Relaxed point defects in Tl5LiAg4S10 (C2/m)

Each is one defect in a periodic cell, named by the atoms that it adds and removes. Nearby atoms may have rearranged, and its site needn't be the most stable one. Unless it was free, the lattice is the bulk crystal's, which may come from another functional.

One Ag vacancy (Ag11Li3S30Tl15), relaxed in r2SCAN+rVV10:
59
Lattice="8.9134 0 -6.2859 18.9315 9.648 -6.3011 18.9315 -9.648 -6.3011" pbc="T T T"
Ag 38.97 -1.918 -15.743
Ag 38.973 1.929 -15.743
S 40.025 -0.019 -14.257
S 33.208 -3.875 -14.193
S 36.709 -1.854 -14.156
S 33.333 0.025 -14.223
S 36.671 1.92 -14.204
S 33.322 3.877 -14.198
Tl 27.826 -5.776 -12.564
Tl 31.184 -3.861 -12.592
Tl 27.829 -1.915 -12.557
Tl 34.54 -1.915 -12.627
Tl 31.184 0.002 -12.592
Tl 37.848 -0.006 -12.617
Tl 34.542 1.932 -12.583
Tl 31.184 3.868 -12.592
S 25.698 -5.842 -10.996
S 29.161 -3.875 -10.991
S 25.659 -1.854 -11.028
S 32.403 -1.903 -11.017
S 29.035 0.025 -10.961
S 25.698 1.92 -10.98
S 32.376 1.934 -10.997
S 29.046 3.877 -10.986
S 25.73 5.789 -10.983
Ag 23.397 -5.828 -9.442
Ag 20.033 -3.831 -9.435
Ag 23.399 -1.918 -9.441
Li 20.042 -0.021 -9.435
Li 26.728 0.007 -9.449
Ag 23.395 1.929 -9.441
Ag 20.04 3.819 -9.441
Ag 26.728 3.843 -9.449
Ag 23.404 5.817 -9.448
Li 23.395 9.627 -9.448
S 17.751 0.014 -7.955
S 21.018 -5.792 -7.913
S 17.707 -3.859 -7.9
S 14.397 -1.938 -7.877
S 21.052 -1.903 -7.881
S 14.398 1.891 -7.866
S 21.079 1.934 -7.901
S 17.739 3.806 -7.887
S 21.068 5.776 -7.927
Tl 18.913 5.785 -6.357
Tl 12.253 -1.915 -6.291
Tl 15.607 -0.006 -6.281
Tl 12.253 1.906 -6.291
Tl 18.913 1.932 -6.316
Tl 15.611 3.872 -6.319
Tl 15.61 -3.863 -6.24
S 13.455 -3.872 -4.67
S 10.108 -1.938 -4.704
S 10.107 1.891 -4.716
S 13.505 3.856 -4.684
S 6.755 0.014 -4.627
S 13.43 -0.019 -4.641
Ag 7.796 -1.923 -3.148
Ag 7.796 1.934 -3.148
